Relaxed structures: P4/mmm FePt(100) on Pnma SrTa2O6(100)

4 cells of FePt(100) on 1 of SrTa2O6(100), with [010] along [001]; the film is strained by +2.8% and +2.8% in the plane and −3.1% along its normal. The learned potential PET-MAD placed the film on the substrate, for up to three pairs of terminations. DFT then relaxed up to 6 Å on each side of the interface, with the rest of the substrate held and the rest of the film rigid, and the same atoms of each slab alone.

The interface (20 Fe, 48 O, 20 Pt, 8 Sr and 16 Ta atoms), relaxed in r2SCAN+rVV10:
112
Lattice="5.6083 0 0 0 7.6219 0 0 0 48" pbc="T T F"
O 3.246 0.171 6.543
O 3.256 3.652 6.547
Sr 4.843 1.908 6.936
O 1.987 5.719 7.991
Ta 2.438 3.85 8.136
Ta 2.435 7.589 8.135
O 0.524 0.361 8.516
O 2.75 1.909 8.5
O 0.526 3.454 8.515
O 3.594 4.256 9.609
O 3.592 7.184 9.608
Ta 5.375 0.009 10.273
Ta 5.375 3.795 10.273
O 0.252 5.718 10.267
O 4.867 1.907 10.444
Sr 2.585 5.718 11.473
O 1.221 0.266 11.572
O 1.223 3.549 11.571
O 4.384 4.075 12.109
O 4.384 7.357 12.109
Sr 3.018 1.905 12.278
O 0.789 5.716 13.272
Ta 0.212 3.841 13.411
Ta 0.212 7.592 13.411
O 5.426 1.905 13.46
O 2.023 0.383 14.184
O 2.023 3.428 14.184
O 4.827 4.194 15.005
O 4.827 7.239 15.005
O 2.621 5.716 15.729
Ta 3.016 0.03 15.777
Ta 3.016 3.781 15.777
O 3.594 1.905 15.916
Sr 0.214 5.716 16.91
O 1.58 0.264 17.08
O 1.58 3.547 17.08
O 4.028 4.075 17.611
O 4.028 7.357 17.611
Sr 5.394 1.905 17.781
O 2.015 5.716 18.775
Ta 2.592 3.841 18.913
Ta 2.592 7.592 18.913
O 2.987 1.905 18.962
O 0.781 0.383 19.686
O 0.781 3.428 19.686
O 3.586 4.194 20.507
O 3.586 7.239 20.507
O 0.183 5.716 21.231
Ta 5.396 0.03 21.28
Ta 5.396 3.781 21.28
O 4.819 1.905 21.419
Sr 2.59 5.716 22.413
O 1.224 0.264 22.582
O 1.224 3.547 22.582
O 4.379 4.083 23.11
O 4.379 7.35 23.11
Sr 3.014 1.905 23.269
O 0.773 5.716 24.328
O 5.411 1.905 24.419
Ta 0.201 3.827 24.413
Ta 0.201 7.606 24.413
O 2.015 0.384 25.195
O 2.015 3.427 25.196
O 4.859 4.112 26.029
O 4.859 7.321 26.03
Ta 3.021 0.082 26.779
Ta 3.021 3.728 26.779
O 2.843 5.716 26.753
O 3.581 1.905 26.944
Sr 0.346 5.716 27.554
O 1.742 0.119 28.17
O 1.742 3.691 28.17
Fe 3.175 3.823 29.725
Fe 3.175 7.608 29.726
Fe 0.382 0.146 29.792
Fe 0.382 3.663 29.791
Pt 4.589 5.716 30.747
Pt 4.533 1.904 30.861
Pt 1.752 5.715 30.858
Pt 1.792 1.905 30.962
Fe 0.352 3.82 32.243
Fe 0.353 7.611 32.243
Fe 3.166 3.843 32.279
Fe 3.165 7.588 32.279
Pt 1.749 1.905 33.615
Pt 4.553 1.905 33.582
Pt 1.753 5.715 33.586
Pt 4.565 5.716 33.554
Fe 0.341 3.81 34.938
Fe 3.145 3.81 34.938
Fe 0.341 7.621 34.938
Fe 3.145 7.621 34.938
Pt 1.743 1.904 36.26
Pt 4.547 1.904 36.26
Pt 1.743 5.715 36.26
Pt 4.547 5.715 36.26
Fe 0.341 3.81 37.582
Fe 3.145 3.81 37.582
Fe 0.341 7.621 37.582
Fe 3.145 7.621 37.582
Pt 1.743 1.904 38.904
Pt 4.547 1.904 38.904
Pt 1.743 5.715 38.904
Pt 4.547 5.715 38.904
Fe 0.341 3.81 40.226
Fe 3.145 3.81 40.226
Fe 0.341 7.621 40.226
Fe 3.145 7.621 40.226
Pt 1.743 1.904 41.548
Pt 4.547 1.904 41.548
Pt 1.743 5.715 41.548
Pt 4.547 5.715 41.548

The strained slab of P4/mmm FePt(100) alone (20 Fe and 20 Pt atoms), relaxed in r2SCAN+rVV10:
40
Lattice="5.6083 0 0 0 7.6219 0 0 0 25.6" pbc="T T F"
Fe 0.07 0.006 7.049
Fe 2.872 0.006 7.049
Fe 0.07 3.817 7.049
Fe 2.872 3.817 7.049
Pt 1.471 1.911 8.012
Pt 4.275 1.911 8.014
Pt 1.471 5.722 8.012
Pt 4.275 5.722 8.014
Fe 0.066 0.006 9.461
Fe 2.876 0.006 9.461
Fe 0.066 3.817 9.461
Fe 2.876 3.817 9.461
Pt 1.471 1.911 10.77
Pt 4.275 1.911 10.771
Pt 1.471 5.722 10.77
Pt 4.275 5.722 10.771
Fe 0.069 0.006 12.139
Fe 2.873 0.006 12.139
Fe 0.069 3.817 12.139
Fe 2.873 3.817 12.139
Pt 1.471 1.911 13.461
Pt 4.275 1.911 13.461
Pt 1.471 5.722 13.461
Pt 4.275 5.722 13.461
Fe 0.069 0.006 14.783
Fe 2.873 0.006 14.783
Fe 0.069 3.817 14.783
Fe 2.873 3.817 14.783
Pt 1.471 1.911 16.105
Pt 4.275 1.911 16.105
Pt 1.471 5.722 16.105
Pt 4.275 5.722 16.105
Fe 0.069 0.006 17.427
Fe 2.873 0.006 17.427
Fe 0.069 3.817 17.427
Fe 2.873 3.817 17.427
Pt 1.471 1.911 18.748
Pt 4.275 1.911 18.748
Pt 1.471 5.722 18.748
Pt 4.275 5.722 18.748

The interface (20 Fe, 48 O, 20 Pt, 8 Sr and 16 Ta atoms), relaxed in r2SCAN+rVV10:
112
Lattice="5.6083 0 0 0 7.6219 0 0 0 50.4" pbc="T T F"
O 3.246 0.171 7.58
O 3.256 3.652 7.583
Sr 4.843 1.908 7.973
O 1.987 5.719 9.027
Ta 2.438 3.85 9.172
Ta 2.435 7.589 9.171
O 2.75 1.909 9.536
O 0.524 0.361 9.552
O 0.526 3.454 9.551
O 3.594 4.256 10.645
O 3.592 7.184 10.645
Ta 5.375 0.009 11.309
Ta 5.375 3.795 11.309
O 0.252 5.718 11.303
O 4.867 1.907 11.48
Sr 2.585 5.718 12.51
O 1.221 0.266 12.608
O 1.223 3.549 12.607
O 4.384 4.075 13.145
O 4.384 7.357 13.145
Sr 3.018 1.905 13.315
O 0.789 5.716 14.309
Ta 0.212 3.841 14.447
Ta 0.212 7.592 14.447
O 5.426 1.905 14.496
O 2.023 0.383 15.22
O 2.023 3.428 15.22
O 4.827 4.194 16.041
O 4.827 7.239 16.041
Ta 3.016 0.03 16.814
Ta 3.016 3.781 16.814
O 2.621 5.716 16.765
O 3.594 1.905 16.952
Sr 0.214 5.716 17.947
O 1.58 0.264 18.116
O 1.58 3.547 18.116
O 4.028 4.075 18.647
O 4.028 7.357 18.647
Sr 5.394 1.905 18.817
O 2.015 5.716 19.811
Ta 2.592 3.841 19.95
Ta 2.592 7.592 19.95
O 2.987 1.905 19.998
O 0.781 0.383 20.723
O 0.781 3.428 20.723
O 3.586 4.194 21.543
O 3.586 7.239 21.543
Ta 5.396 0.03 22.316
Ta 5.396 3.781 22.316
O 0.183 5.716 22.267
O 4.819 1.905 22.455
Sr 2.59 5.716 23.449
O 1.224 0.264 23.618
O 1.224 3.547 23.618
O 4.381 4.085 24.152
O 4.381 7.348 24.152
Sr 3.008 1.905 24.284
O 0.778 5.717 25.381
O 5.446 1.906 25.455
Ta 0.182 3.836 25.462
Ta 0.181 7.6 25.462
O 2.062 0.359 26.195
O 2.062 3.452 26.195
O 4.816 4.091 27.048
O 4.816 7.341 27.048
Ta 2.932 0.097 27.831
Ta 2.932 3.714 27.831
O 2.941 5.716 28.018
O 3.534 1.905 28.157
Sr 0.148 5.716 28.706
O 1.452 0.175 28.931
O 1.452 3.635 28.931
Pt 1.386 0.134 30.991
Pt 1.385 3.675 30.991
Pt 4.17 3.874 30.956
Pt 4.17 7.556 30.956
Fe 0.012 5.715 32.231
Fe 2.739 5.715 32.19
Fe 2.869 1.904 32.282
Fe 5.511 1.904 32.27
Pt 1.376 0.004 33.615
Pt 1.376 3.804 33.615
Pt 4.179 3.834 33.638
Pt 4.179 7.596 33.638
Fe 2.767 1.904 35.006
Fe 5.585 1.904 34.996
Fe 2.766 5.715 34.995
Fe 5.588 5.715 34.998
Pt 1.37 3.81 36.304
Pt 4.174 3.81 36.304
Pt 1.37 7.621 36.304
Pt 4.174 7.621 36.304
Fe 2.772 1.904 37.626
Fe 5.576 1.904 37.626
Fe 2.772 5.715 37.626
Fe 5.576 5.715 37.626
Pt 1.37 3.81 38.948
Pt 4.174 3.81 38.948
Pt 1.37 7.621 38.948
Pt 4.174 7.621 38.948
Fe 2.772 1.904 40.27
Fe 5.576 1.904 40.27
Fe 2.772 5.715 40.27
Fe 5.576 5.715 40.27
Pt 1.37 3.81 41.591
Pt 4.174 3.81 41.591
Pt 1.37 7.621 41.591
Pt 4.174 7.621 41.591
Fe 2.772 1.904 42.913
Fe 5.576 1.904 42.913
Fe 2.772 5.715 42.913
Fe 5.576 5.715 42.913

The strained slab of P4/mmm FePt(100) alone (20 Fe and 20 Pt atoms), relaxed in r2SCAN+rVV10:
40
Lattice="5.6083 0 0 0 7.6219 0 0 0 25.6" pbc="T T F"
Pt 1.352 3.805 6.848
Pt 4.156 3.805 6.848
Pt 1.352 7.616 6.848
Pt 4.156 7.616 6.848
Fe 2.754 1.9 8.079
Fe 5.558 1.9 8.079
Fe 2.754 5.711 8.079
Fe 5.558 5.711 8.079
Pt 1.352 3.805 9.477
Pt 4.157 3.805 9.477
Pt 1.352 7.616 9.477
Pt 4.157 7.616 9.477
Fe 2.754 1.9 10.842
Fe 5.559 1.9 10.842
Fe 2.754 5.711 10.842
Fe 5.559 5.711 10.842
Pt 1.352 3.805 12.139
Pt 4.157 3.805 12.139
Pt 1.352 7.616 12.139
Pt 4.157 7.616 12.139
Fe 2.754 1.9 13.461
Fe 5.559 1.9 13.461
Fe 2.754 5.711 13.461
Fe 5.559 5.711 13.461
Pt 1.352 3.805 14.783
Pt 4.157 3.805 14.783
Pt 1.352 7.616 14.783
Pt 4.157 7.616 14.783
Fe 2.754 1.9 16.105
Fe 5.559 1.9 16.105
Fe 2.754 5.711 16.105
Fe 5.559 5.711 16.105
Pt 1.352 3.805 17.427
Pt 4.157 3.805 17.427
Pt 1.352 7.616 17.427
Pt 4.157 7.616 17.427
Fe 2.754 1.9 18.748
Fe 5.559 1.9 18.748
Fe 2.754 5.711 18.748
Fe 5.559 5.711 18.748
